Relaxed structures from a DFT study of Ti on Si's site at the Si core of the basal 30° Shockley partial in SiC (P63mc)

They can include metastable forms and reference structures, such as a clean host or a free molecule. Learned potentials proposed many of the starting structures, and made any amorphous part.

The defect in the dipole's cell (C448Si447Ti, charge +2), relaxed in r2SCAN:
896
Lattice="19.1785 -20.1684 -0.681 18.2296 20.1684 0.7312 0 0 12.3107" pbc="T T T"
C 20.703 -0.314 0.04
Si 17.146 0.312 0.046
C 15.398 -0.33 0.097
Si 11.869 0.265 0.051
C 17.271 -17.957 0.173
Si 20.838 -17.332 0.185
C 20.888 -15.442 0.241
Si 19.117 -14.808 0.25
Si 19.101 -4.731 0.238
C 19.05 -2.836 0.171
C 24.416 -2.826 0.211
Si 15.491 -2.219 0.201
Si 20.81 -2.205 0.153
Si 26.187 -2.17 0.239
C 15.553 -15.433 0.271
C 19.141 -12.913 0.285
C 24.502 -12.928 0.311
Si 15.588 -12.284 0.319
Si 20.927 -12.291 0.288
C 15.593 -10.402 0.323
C 20.932 -10.399 0.302
Si 17.37 -9.771 0.301
Si 22.713 -9.768 0.324
C 17.362 -7.879 0.287
C 22.705 -7.865 0.322
Si 15.582 -7.259 0.301
Si 20.916 -7.249 0.289
C 15.563 -5.375 0.276
C 20.895 -5.356 0.252
Si 13.781 -4.755 0.315
Si 24.462 -4.718 0.291
C 13.743 -2.862 0.28
Si 10.25 -2.317 0.339
C 13.806 -12.901 0.359
C 10.258 -10.388 0.428
C 26.288 -10.406 0.384
Si 12.038 -9.77 0.375
Si 28.071 -9.775 0.448
C 12.033 -7.891 0.357
Si 10.253 -7.282 0.418
Si 26.283 -7.224 0.394
C 10.249 -5.413 0.423
C 26.277 -5.306 0.365
C 28.066 -7.858 0.471
Si 8.479 -4.783 0.496
Si 29.894 -4.711 0.532
C 8.486 -2.906 0.535
C 31.671 -5.35 0.583
C 29.937 -2.806 0.584
Si 4.999 -2.221 0.646
Si 8.667 0.248 0.591
C 3.219 -2.844 0.658
Si 31.756 -2.198 0.665
C 5.073 -0.328 0.744
C 31.886 -0.299 0.804
Si 3.326 0.312 0.769
Si 35.427 0.322 0.814
Si 30.163 0.35 0.862
C 3.425 2.202 0.866
Si 7.051 2.786 0.935
Si 33.749 2.85 0.94
C 8.848 2.114 0.989
C 30.202 2.245 0.998
C 7.09 4.684 0.993
Si 5.305 5.336 0.96
Si 7.112 7.856 1.039
Si 28.485 2.979 1.144
Si 10.698 5.294 1.122
Si 32.025 5.383 1.058
C 10.691 7.21 1.123
C 28.489 4.831 1.166
C 26.708 7.303 1.238
Si 12.473 7.85 1.205
Si 28.487 7.913 1.174
C 12.465 9.753 1.213
Si 24.925 10.405 1.231
C 24.928 12.282 1.224
Si 12.473 12.918 1.24
C 24.993 2.261 1.345
C 12.498 4.683 1.261
C 23.178 4.758 1.338
Si 16.075 5.35 1.334
Si 26.707 5.434 1.25
C 16.053 7.246 1.286
C 21.382 7.268 1.317
Si 17.826 7.878 1.308
Si 23.149 7.906 1.292
C 17.818 9.766 1.293
C 23.148 9.78 1.27
Si 14.249 10.388 1.259
Si 19.595 10.401 1.294
C 14.252 12.291 1.276
C 19.603 12.294 1.298
Si 17.827 12.915 1.304
Si 23.158 12.912 1.27
C 17.851 14.805 1.331
C 23.173 14.793 1.299
Si 16.082 15.436 1.326
Si 21.41 15.432 1.332
C 14.342 2.189 1.43
C 19.707 2.216 1.449
Si 12.524 2.785 1.358
Si 17.914 2.838 1.441
Si 23.212 2.875 1.398
C 17.866 4.726 1.368
Si 21.397 5.379 1.356
C 16.13 17.334 1.38
Si 17.924 17.963 1.403
Si 25.053 0.362 1.511
C 18.002 19.859 1.479
C 18.062 -0.322 1.594
C 23.33 -0.297 1.586
Si 14.453 0.298 1.609
Si 19.804 0.321 1.563
C 19.931 -17.96 1.708
Si 18.172 -17.327 1.723
C 16.394 -2.846 1.741
C 21.725 -2.826 1.714
Si 18.148 -2.211 1.699
Si 23.49 -2.19 1.716
C 12.665 -0.352 1.7
C 18.216 -15.439 1.782
Si 16.452 -14.802 1.812
Si 21.795 -14.816 1.79
C 16.471 -12.912 1.848
C 21.819 -12.917 1.824
Si 18.254 -12.288 1.829
Si 23.607 -12.297 1.848
C 18.26 -10.401 1.838
Si 20.039 -9.769 1.839
C 14.695 -7.88 1.849
C 20.03 -7.873 1.829
Si 18.247 -7.253 1.821
C 18.225 -5.365 1.788
C 23.577 -5.344 1.832
Si 16.44 -4.739 1.799
Si 21.777 -4.724 1.787
C 27.195 -2.727 1.837
Si 12.828 -2.234 1.812
Si 12.927 -12.268 1.91
C 12.928 -10.396 1.905
C 23.609 -10.398 1.869
Si 14.704 -9.768 1.865
Si 25.393 -9.767 1.914
C 25.387 -7.852 1.922
Si 12.914 -7.263 1.885
Si 23.594 -7.241 1.867
C 12.895 -5.379 1.87
Si 11.113 -4.756 1.945
Si 27.186 -4.671 1.91
Si 9.364 -9.77 1.976
C 9.362 -7.898 1.963
Si 7.589 -7.273 2.023
Si 28.965 -7.235 2.027
C 7.598 -5.4 2.045
C 28.972 -5.322 2.04
C 11.068 -2.832 1.952
Si 5.838 -4.748 2.103
Si 32.584 -4.728 2.144
Si 7.665 -2.258 2.116
Si 29.039 -2.173 2.116
C 5.876 -2.856 2.16
C 32.632 -2.827 2.202
Si 2.349 -2.209 2.207
Si 34.437 -2.204 2.246
C 7.827 -0.367 2.194
C 2.418 -0.314 2.284
C 34.526 -0.307 2.341
Si 0.669 0.319 2.303
Si 6.026 0.287 2.273
C 29.246 -0.287 2.389
Si 32.781 0.332 2.366
Si 27.597 0.555 2.383
C 6.126 2.174 2.441
Si 4.346 2.819 2.423
C 32.85 2.22 2.472
Si 31.109 2.873 2.539
C 4.395 4.712 2.482
Si 9.781 2.726 2.62
C 9.792 4.644 2.625
C 31.127 4.753 2.602
Si 8.002 5.306 2.557
C 8.008 7.22 2.583
C 27.614 2.375 2.714
Si 29.377 5.43 2.69
C 29.377 7.298 2.705
Si 9.793 7.845 2.651
C 9.787 9.753 2.677
Si 11.57 10.388 2.742
Si 25.844 2.938 2.844
C 25.826 4.799 2.811
Si 13.395 5.328 2.802
C 13.376 7.23 2.76
C 24.043 7.286 2.829
Si 15.154 7.865 2.812
Si 25.815 7.912 2.783
C 15.144 9.759 2.805
C 20.485 9.772 2.833
C 25.815 9.78 2.762
Si 16.925 10.394 2.829
Si 22.26 10.407 2.813
C 11.569 12.299 2.765
C 16.931 12.292 2.839
C 22.267 12.292 2.812
Si 15.153 12.913 2.824
Si 20.495 12.917 2.838
C 11.608 2.135 2.9
C 15.192 4.713 2.873
C 20.527 4.737 2.907
Si 18.741 5.363 2.9
Si 24.048 5.407 2.858
C 18.721 7.256 2.855
Si 20.49 7.889 2.853
C 15.177 14.807 2.851
C 20.515 14.802 2.865
Si 18.749 15.436 2.88
C 18.793 17.33 2.933
C 17.039 2.206 2.989
C 22.357 2.231 2.96
Si 15.238 2.824 2.959
Si 20.57 2.851 2.974
C 15.406 -0.334 3.142
C 20.704 -0.312 3.13
C 26.052 -0.253 3.086
Si 17.149 0.311 3.105
Si 22.441 0.339 3.093
Si 20.812 -2.203 3.234
C 17.272 -17.957 3.252
Si 20.84 -17.333 3.26
C 15.554 -15.433 3.349
C 20.889 -15.443 3.318
Si 19.118 -14.808 3.327
C 20.895 -5.355 3.333
Si 19.102 -4.731 3.317
C 13.744 -2.867 3.337
C 19.051 -2.834 3.253
C 24.445 -2.793 3.284
Si 15.491 -2.222 3.266
Si 26.226 -2.14 3.312
Si 11.793 0.255 3.3
C 13.807 -12.902 3.437
C 19.142 -12.913 3.362
C 24.5 -12.925 3.389
Si 15.589 -12.284 3.395
Si 20.927 -12.291 3.365
C 15.593 -10.402 3.398
C 20.932 -10.399 3.38
Si 17.37 -9.771 3.378
Si 22.714 -9.768 3.403
C 12.033 -7.892 3.434
C 17.362 -7.879 3.364
C 22.705 -7.865 3.401
Si 15.583 -7.26 3.378
Si 20.917 -7.248 3.368
C 15.563 -5.375 3.351
C 26.28 -5.305 3.441
Si 13.782 -4.757 3.388
Si 24.474 -4.701 3.366
C 10.257 -10.389 3.507
C 26.288 -10.406 3.461
Si 12.037 -9.77 3.451
Si 28.071 -9.775 3.526
C 28.066 -7.859 3.549
Si 10.253 -7.284 3.486
Si 26.284 -7.223 3.47
C 10.248 -5.415 3.493
Si 8.476 -4.789 3.584
Si 29.894 -4.713 3.607
C 8.474 -2.917 3.645
Si 10.229 -2.316 3.599
C 31.671 -5.351 3.661
C 3.22 -2.844 3.73
C 29.933 -2.806 3.66
Si 5 -2.221 3.715
Si 31.754 -2.196 3.744
C 5.083 -0.327 3.787
Si 3.331 0.312 3.826
Si 8.595 0.262 3.84
C 31.867 -0.296 3.887
Si 35.427 0.322 3.895
Si 30.14 0.363 3.924
C 3.428 2.201 3.94
Si 7.037 2.801 4.02
Si 33.75 2.851 4.017
Si 5.301 5.341 4.038
C 8.813 2.138 4.085
C 30.216 2.243 4.083
C 7.083 4.694 4.072
Si 32.026 5.382 4.135
Si 7.112 7.855 4.116
C 10.219 -0.506 4.162
Si 28.504 2.952 4.21
C 28.487 4.806 4.246
Si 10.7 5.295 4.196
C 10.691 7.21 4.199
C 12.504 4.688 4.332
Si 26.711 5.425 4.327
C 26.71 7.296 4.316
Si 12.473 7.85 4.283
Si 28.487 7.912 4.253
C 12.465 9.752 4.291
C 23.149 9.778 4.347
Si 14.249 10.387 4.337
Si 24.925 10.404 4.308
C 24.929 12.283 4.301
Si 12.473 12.917 4.318
Si 23.158 12.912 4.346
C 25 2.269 4.42
Si 12.537 2.795 4.43
C 17.865 4.725 4.446
C 23.183 4.757 4.415
Si 16.074 5.349 4.412
Si 21.399 5.379 4.432
C 16.052 7.245 4.364
C 21.384 7.267 4.394
Si 17.826 7.877 4.386
Si 23.151 7.902 4.369
C 17.817 9.766 4.371
Si 19.595 10.401 4.372
C 14.252 12.291 4.354
C 19.603 12.293 4.376
Si 17.827 12.915 4.382
C 17.852 14.805 4.41
C 23.174 14.793 4.372
Si 16.082 15.436 4.405
Si 21.41 15.432 4.407
C 14.358 2.191 4.503
C 19.705 2.216 4.528
Si 17.911 2.837 4.52
Si 23.213 2.877 4.473
C 16.131 17.333 4.46
Si 17.925 17.963 4.482
Si 19.796 0.322 4.643
Si 25.103 0.394 4.558
C 18.002 19.858 4.561
C 18.045 -0.32 4.675
C 23.386 -0.292 4.653
Si 14.537 0.298 4.671
C 19.936 -17.96 4.785
Si 18.175 -17.327 4.8
C 16.384 -2.842 4.819
C 21.74 -2.819 4.79
Si 18.142 -2.209 4.778
Si 23.509 -2.187 4.79
C 12.848 -0.367 4.756
C 18.218 -15.439 4.859
Si 16.454 -14.8 4.889
Si 21.792 -14.812 4.868
C 16.472 -12.91 4.925
C 21.818 -12.914 4.902
Si 18.255 -12.288 4.907
Si 23.607 -12.297 4.927
C 18.26 -10.401 4.916
C 23.61 -10.399 4.948
Si 14.708 -9.775 4.943
Si 20.039 -9.769 4.916
C 14.705 -7.893 4.926
C 20.029 -7.872 4.907
Si 18.245 -7.253 4.898
Si 23.597 -7.237 4.943
C 12.928 -5.418 4.947
C 18.222 -5.363 4.866
C 23.583 -5.335 4.906
Si 16.435 -4.737 4.877
Si 21.782 -4.72 4.863
C 27.196 -2.736 4.917
Si 12.873 -2.26 4.886
Si 12.927 -12.27 4.987
C 12.928 -10.396 4.982
Si 25.393 -9.767 4.991
C 9.365 -7.889 5.041
C 25.387 -7.851 4.999
Si 12.93 -7.284 4.962
Si 11.154 -4.836 5.019
Si 27.186 -4.677 4.987
C 11.168 -3.008 5.022
Si 9.365 -9.766 5.054
Si 7.588 -7.274 5.102
Si 28.965 -7.236 5.105
C 7.59 -5.404 5.125
C 28.972 -5.323 5.117
Si 5.828 -4.754 5.181
Si 32.583 -4.729 5.221
C 5.843 -2.869 5.239
Si 7.602 -2.251 5.197
Si 29.025 -2.186 5.183
C 32.63 -2.827 5.279
Si 2.357 -2.209 5.285
Si 34.436 -2.204 5.324
C 7.615 -0.358 5.294
C 2.439 -0.314 5.36
C 29.175 -0.277 5.417
C 34.521 -0.307 5.419
Si 0.681 0.318 5.379
Si 5.929 0.303 5.364
Si 32.775 0.334 5.437
C 6.101 2.188 5.521
Si 4.335 2.831 5.503
C 32.853 2.221 5.551
Si 31.116 2.876 5.615
C 4.389 4.72 5.56
Si 8.003 5.307 5.634
Si 9.8 2.739 5.687
C 9.797 4.652 5.702
C 31.129 4.753 5.68
C 8.009 7.22 5.661
Si 9.793 7.844 5.729
Si 27.619 0.54 5.759
C 27.602 2.335 5.779
Si 29.377 5.422 5.764
C 13.374 7.228 5.839
C 29.376 7.292 5.781
C 9.787 9.753 5.754
C 25.816 9.78 5.839
Si 11.57 10.387 5.82
C 11.569 12.299 5.843
C 10.244 -0.515 5.901
Si 25.828 2.938 5.927
C 25.828 4.793 5.891
Si 13.392 5.325 5.883
Si 24.047 5.406 5.936
C 18.722 7.256 5.932
C 24.044 7.284 5.907
Si 15.153 7.864 5.89
Si 20.491 7.889 5.93
Si 25.817 7.91 5.861
C 15.143 9.759 5.883
C 20.486 9.772 5.91
Si 16.924 10.394 5.906
Si 22.261 10.406 5.89
C 16.931 12.291 5.916
C 22.268 12.293 5.889
Si 15.153 12.912 5.902
Si 20.495 12.917 5.915
C 15.177 14.807 5.928
C 20.518 14.803 5.943
C 11.639 2.154 5.959
C 22.363 2.232 6.034
Si 15.233 2.823 6.039
Si 20.572 2.851 6.05
C 15.19 4.713 5.954
C 20.529 4.737 5.984
Si 18.742 5.363 5.976
Si 18.751 15.436 5.957
C 18.798 17.331 6.011
C 17.036 2.206 6.07
C 20.72 -0.311 6.198
C 26.068 -0.263 6.188
Si 11.868 0.265 6.206
Si 17.143 0.312 6.202
Si 22.462 0.342 6.162
C 17.274 -17.956 6.328
Si 20.839 -17.332 6.34
C 19.056 -2.833 6.327
Si 20.818 -2.201 6.308
C 15.396 -0.33 6.253
C 15.557 -15.431 6.426
C 20.888 -15.442 6.396
Si 19.118 -14.807 6.405
C 19.142 -12.913 6.44
Si 20.927 -12.291 6.443
C 17.362 -7.878 6.443
Si 20.917 -7.247 6.444
C 15.562 -5.375 6.432
C 20.898 -5.353 6.408
Si 19.104 -4.73 6.393
Si 24.475 -4.704 6.445
C 13.742 -2.862 6.436
C 24.45 -2.792 6.365
Si 15.49 -2.219 6.356
Si 26.234 -2.169 6.4
C 13.808 -12.9 6.513
C 24.502 -12.928 6.467
Si 15.59 -12.283 6.474
C 15.593 -10.402 6.478
C 20.932 -10.399 6.458
C 26.288 -10.406 6.539
Si 12.037 -9.77 6.53
Si 17.371 -9.77 6.457
Si 22.714 -9.767 6.48
C 12.033 -7.892 6.513
C 22.706 -7.863 6.477
Si 15.582 -7.259 6.456
Si 26.284 -7.225 6.548
C 26.281 -5.307 6.519
Si 13.781 -4.755 6.47
Si 10.25 -2.317 6.494
C 10.256 -10.389 6.582
Si 28.071 -9.776 6.603
C 28.066 -7.86 6.627
Si 10.253 -7.282 6.574
C 10.249 -5.413 6.578
C 31.669 -5.349 6.738
Si 8.479 -4.783 6.651
Si 29.892 -4.711 6.684
C 8.486 -2.906 6.69
C 29.927 -2.796 6.732
Si 8.667 0.247 6.746
C 3.219 -2.844 6.814
Si 4.999 -2.221 6.801
Si 31.75 -2.199 6.819
C 5.074 -0.328 6.899
Si 3.327 0.312 6.924
C 31.85 -0.296 6.953
Si 35.432 0.323 6.967
Si 30.133 0.377 7.011
C 3.426 2.202 7.021
C 8.848 2.114 7.144
Si 7.051 2.786 7.09
Si 33.754 2.853 7.093
C 7.091 4.684 7.148
Si 5.304 5.336 7.115
C 30.212 2.248 7.158
Si 32.029 5.385 7.212
Si 7.112 7.855 7.194
Si 28.503 2.948 7.3
C 28.481 4.798 7.319
Si 10.698 5.294 7.277
C 10.69 7.21 7.278
Si 28.487 7.913 7.328
C 12.498 4.683 7.416
Si 26.707 5.425 7.408
C 16.053 7.246 7.441
C 26.71 7.295 7.394
Si 12.472 7.85 7.361
Si 23.151 7.902 7.447
C 12.464 9.753 7.368
C 17.817 9.766 7.448
C 23.149 9.778 7.424
Si 14.248 10.388 7.415
Si 19.595 10.401 7.449
Si 24.925 10.404 7.386
C 14.252 12.291 7.431
C 24.928 12.282 7.379
Si 12.472 12.917 7.395
Si 23.158 12.911 7.425
C 24.999 2.267 7.501
Si 12.524 2.785 7.514
C 17.866 4.727 7.523
C 23.182 4.757 7.493
Si 16.075 5.35 7.488
Si 21.398 5.379 7.51
C 21.384 7.267 7.472
Si 17.826 7.878 7.463
C 19.603 12.293 7.453
Si 17.827 12.915 7.459
C 17.852 14.805 7.486
C 23.174 14.793 7.454
Si 16.083 15.436 7.481
Si 21.41 15.432 7.488
C 16.132 17.333 7.535
C 14.342 2.19 7.586
C 19.707 2.216 7.602
Si 17.914 2.839 7.595
Si 23.209 2.878 7.553
Si 17.926 17.963 7.558
C 18.006 19.859 7.633
C 18.062 -0.322 7.746
C 23.384 -0.294 7.73
Si 19.804 0.322 7.714
Si 25.098 0.395 7.663
Si 14.451 0.299 7.764
C 19.932 -17.959 7.863
Si 18.174 -17.326 7.878
C 18.217 -15.439 7.937
Si 21.795 -14.816 7.946
C 18.226 -5.364 7.942
Si 21.781 -4.721 7.941
C 16.395 -2.846 7.895
C 21.739 -2.819 7.868
Si 18.149 -2.21 7.853
Si 23.508 -2.189 7.872
C 12.664 -0.352 7.855
Si 16.453 -14.801 7.967
C 16.472 -12.911 8.003
C 21.819 -12.917 7.979
Si 18.255 -12.288 7.985
Si 23.607 -12.297 8.003
C 18.26 -10.401 7.994
C 23.61 -10.399 8.024
Si 14.704 -9.768 8.021
Si 20.039 -9.769 7.994
C 14.695 -7.88 8.004
C 20.03 -7.872 7.984
Si 12.913 -7.263 8.04
Si 18.247 -7.253 7.975
Si 23.596 -7.238 8.02
C 12.894 -5.379 8.025
C 23.583 -5.336 7.983
Si 16.44 -4.739 7.953
C 27.194 -2.741 8.001
Si 12.828 -2.234 7.967
Si 12.928 -12.268 8.063
C 12.928 -10.396 8.06
Si 9.364 -9.77 8.131
Si 25.393 -9.767 8.069
C 9.362 -7.897 8.118
C 25.387 -7.852 8.077
Si 11.113 -4.756 8.101
Si 27.186 -4.682 8.068
C 11.067 -2.832 8.108
Si 7.589 -7.273 8.178
Si 28.966 -7.237 8.182
C 7.598 -5.4 8.2
C 28.973 -5.324 8.194
Si 5.838 -4.748 8.258
Si 32.584 -4.728 8.298
C 5.876 -2.856 8.315
Si 7.666 -2.258 8.271
Si 29.024 -2.188 8.266
C 7.827 -0.367 8.35
C 32.632 -2.826 8.352
Si 2.349 -2.209 8.363
Si 34.438 -2.203 8.398
C 2.42 -0.314 8.44
Si 6.027 0.287 8.429
C 29.167 -0.274 8.498
C 34.527 -0.306 8.486
Si 0.67 0.319 8.457
Si 32.785 0.338 8.505
C 6.126 2.174 8.596
C 32.854 2.224 8.623
Si 4.346 2.819 8.578
C 4.395 4.712 8.637
Si 31.118 2.881 8.697
Si 8.002 5.306 8.712
C 8.008 7.22 8.738
Si 9.781 2.726 8.775
C 9.792 4.644 8.78
C 31.13 4.758 8.754
Si 29.378 5.429 8.838
Si 9.793 7.845 8.806
C 9.787 9.753 8.832
C 27.599 2.344 8.863
C 13.376 7.23 8.916
C 29.377 7.297 8.852
Si 25.815 7.911 8.939
C 25.815 9.779 8.916
Si 11.57 10.387 8.898
C 11.569 12.298 8.92
Si 27.635 0.545 8.981
Si 25.824 2.937 9.016
C 15.192 4.713 9.028
C 25.825 4.794 8.971
Si 13.395 5.328 8.957
Si 24.045 5.407 9.017
C 18.721 7.256 9.01
C 24.043 7.285 8.985
Si 15.154 7.865 8.967
Si 20.49 7.889 9.007
C 15.144 9.759 8.96
C 20.485 9.772 8.987
Si 16.925 10.394 8.984
Si 22.26 10.407 8.967
C 16.931 12.292 8.994
C 22.267 12.292 8.966
Si 15.153 12.913 8.979
Si 20.495 12.916 8.993
C 15.177 14.808 9.005
C 20.516 14.802 9.021
Si 18.75 15.436 9.035
C 11.608 2.135 9.055
C 17.039 2.206 9.143
C 22.355 2.231 9.111
Si 15.238 2.824 9.114
Si 20.568 2.852 9.127
C 20.527 4.737 9.061
Si 18.741 5.364 9.054
C 18.794 17.33 9.088
Si 22.443 0.339 9.238
C 15.406 -0.334 9.296
C 20.705 -0.312 9.27
C 26.042 -0.265 9.267
Si 17.149 0.311 9.258
C 17.272 -17.956 9.406
Si 20.84 -17.333 9.416
C 19.052 -2.834 9.405
C 24.444 -2.796 9.446
Si 15.491 -2.222 9.421
Si 20.813 -2.203 9.386
C 15.554 -15.432 9.504
C 20.889 -15.443 9.473
Si 19.118 -14.808 9.483
C 19.141 -12.913 9.518
C 24.5 -12.925 9.544
Si 20.927 -12.291 9.52
C 20.932 -10.399 9.535
Si 17.371 -9.771 9.534
C 17.362 -7.879 9.519
Si 15.583 -7.26 9.533
Si 20.917 -7.248 9.521
C 15.563 -5.375 9.506
C 20.896 -5.355 9.484
Si 13.782 -4.757 9.543
Si 19.102 -4.731 9.471
Si 24.473 -4.706 9.524
C 13.743 -2.867 9.492
Si 26.228 -2.169 9.485
Si 11.793 0.255 9.455
C 13.807 -12.9 9.591
Si 15.589 -12.283 9.55
C 15.593 -10.402 9.553
C 26.288 -10.406 9.617
Si 12.038 -9.77 9.606
Si 22.713 -9.768 9.557
C 12.033 -7.891 9.59
C 22.705 -7.866 9.553
Si 10.253 -7.283 9.642
Si 26.283 -7.226 9.627
C 10.248 -5.415 9.648
C 26.28 -5.307 9.599
C 10.257 -10.388 9.66
Si 28.071 -9.776 9.681
C 28.067 -7.859 9.705
Si 8.476 -4.789 9.74
C 31.671 -5.351 9.815
Si 29.895 -4.714 9.759
C 8.474 -2.917 9.801
C 29.934 -2.808 9.801
Si 10.229 -2.316 9.755
C 3.22 -2.844 9.885
Si 5 -2.221 9.87
Si 31.755 -2.195 9.892
C 5.083 -0.327 9.943
C 31.885 -0.293 10.011
Si 3.331 0.312 9.981
Si 8.595 0.262 9.996
Si 35.428 0.323 10.046
Si 30.168 0.37 10.102
C 3.428 2.201 10.096
C 8.813 2.138 10.24
C 30.215 2.255 10.23
Si 7.037 2.801 10.175
Si 33.751 2.852 10.172
C 7.083 4.694 10.228
Si 5.301 5.341 10.194
C 10.219 -0.506 10.317
Si 32.026 5.384 10.291
Si 7.112 7.855 10.272
Si 28.5 2.972 10.385
C 28.49 4.824 10.385
Si 10.7 5.294 10.351
C 10.691 7.21 10.354
Si 12.473 7.849 10.438
Si 28.487 7.913 10.405
C 12.465 9.752 10.446
C 12.504 4.688 10.487
Si 26.707 5.432 10.487
C 16.052 7.245 10.519
C 21.382 7.268 10.549
C 26.709 7.301 10.471
Si 17.826 7.877 10.541
Si 23.149 7.905 10.524
C 17.817 9.766 10.526
C 23.149 9.78 10.501
Si 14.249 10.387 10.492
Si 19.595 10.401 10.527
Si 24.925 10.405 10.463
C 14.253 12.291 10.509
C 19.602 12.294 10.531
C 24.929 12.283 10.456
Si 12.473 12.917 10.473
Si 17.827 12.915 10.538
Si 23.158 12.912 10.5
C 23.174 14.793 10.527
C 24.984 2.264 10.58
Si 12.537 2.795 10.585
Si 23.203 2.877 10.631
C 17.864 4.725 10.601
C 23.177 4.759 10.571
Si 16.074 5.349 10.567
Si 21.396 5.38 10.588
C 17.851 14.805 10.565
Si 16.082 15.436 10.559
Si 21.41 15.432 10.563
C 16.13 17.334 10.613
Si 17.925 17.963 10.636
C 14.359 2.191 10.658
C 19.704 2.215 10.681
Si 17.911 2.836 10.674
C 18.002 19.859 10.714
C 18.044 -0.321 10.826
C 23.34 -0.299 10.791
Si 14.538 0.298 10.827
Si 19.795 0.32 10.792
Si 25.053 0.374 10.752
C 19.935 -17.96 10.94
C 21.728 -2.826 10.943
Si 18.141 -2.21 10.931
Si 23.493 -2.193 10.95
C 12.849 -0.367 10.912
Si 18.174 -17.328 10.956
C 18.217 -15.44 11.015
Si 16.452 -14.801 11.045
Si 21.792 -14.812 11.024
C 18.222 -5.364 11.02
Si 16.435 -4.737 11.032
Si 21.778 -4.725 11.018
C 16.384 -2.843 10.973
Si 12.874 -2.261 11.041
C 16.471 -12.911 11.081
C 21.817 -12.915 11.058
Si 12.927 -12.267 11.142
Si 18.254 -12.288 11.062
Si 23.607 -12.297 11.082
C 12.929 -10.394 11.138
C 18.259 -10.401 11.071
C 23.609 -10.399 11.102
Si 14.709 -9.774 11.098
Si 20.039 -9.769 11.071
Si 25.393 -9.768 11.147
C 14.706 -7.892 11.081
C 20.029 -7.872 11.061
Si 12.931 -7.283 11.117
Si 18.245 -7.253 11.053
Si 23.595 -7.242 11.096
C 12.928 -5.418 11.102
C 23.578 -5.344 11.058
Si 27.187 -4.676 11.147
C 27.196 -2.731 11.08
Si 9.365 -9.766 11.209
C 9.365 -7.889 11.196
C 25.387 -7.853 11.155
Si 11.154 -4.836 11.175
C 11.168 -3.008 11.177
Si 7.588 -7.275 11.257
Si 28.966 -7.234 11.26
C 7.59 -5.404 11.28
C 28.974 -5.321 11.273
Si 5.828 -4.754 11.337
Si 29.053 -2.176 11.34
Si 32.583 -4.727 11.376
C 5.843 -2.869 11.395
C 32.63 -2.825 11.431
Si 7.602 -2.251 11.353
Si 2.356 -2.209 11.44
C 7.615 -0.358 11.45
Si 34.435 -2.203 11.477
C 2.438 -0.314 11.516
Si 0.678 0.318 11.534
Si 5.929 0.303 11.52
C 29.31 -0.32 11.559
C 34.524 -0.307 11.568
Si 32.781 0.334 11.589
C 6.101 2.188 11.676
C 32.85 2.221 11.704
Si 4.335 2.831 11.659
C 4.388 4.72 11.716
Si 9.8 2.739 11.842
Si 31.11 2.876 11.775
C 31.127 4.756 11.834
Si 8.004 5.307 11.789
C 8.009 7.22 11.816
C 27.588 2.474 11.921
C 9.798 4.652 11.857
Si 29.376 5.431 11.918
C 29.377 7.299 11.932
Si 9.794 7.844 11.884
C 9.787 9.753 11.91
C 25.809 4.816 12.047
Si 13.393 5.324 12.038
C 13.374 7.228 11.995
Si 15.153 7.864 12.045
Si 25.814 7.914 12.016
C 15.143 9.759 12.038
C 25.816 9.783 11.994
Si 11.57 10.388 11.975
Si 22.26 10.408 12.045
C 11.569 12.299 11.998
C 22.268 12.294 12.044
C 10.245 -0.515 12.056
Ti 27.585 0.53 12.099
C 11.639 2.154 12.115
Si 25.819 2.957 12.081
C 15.19 4.713 12.109
C 20.527 4.737 12.139
Si 18.741 5.363 12.132
Si 24.038 5.417 12.093
C 18.721 7.256 12.088
C 24.038 7.293 12.062
Si 20.49 7.889 12.085
C 20.485 9.773 12.065
Si 16.925 10.394 12.062
C 16.931 12.292 12.072
Si 15.153 12.913 12.057
Si 20.495 12.917 12.07
C 15.176 14.808 12.083
C 20.517 14.803 12.098
Si 18.751 15.436 12.113
C 17.037 2.206 12.226
C 22.356 2.23 12.191
Si 15.234 2.823 12.195
Si 20.57 2.851 12.206
C 18.797 17.331 12.166
C 25.848 -0.334 12.321
Si 22.44 0.336 12.32
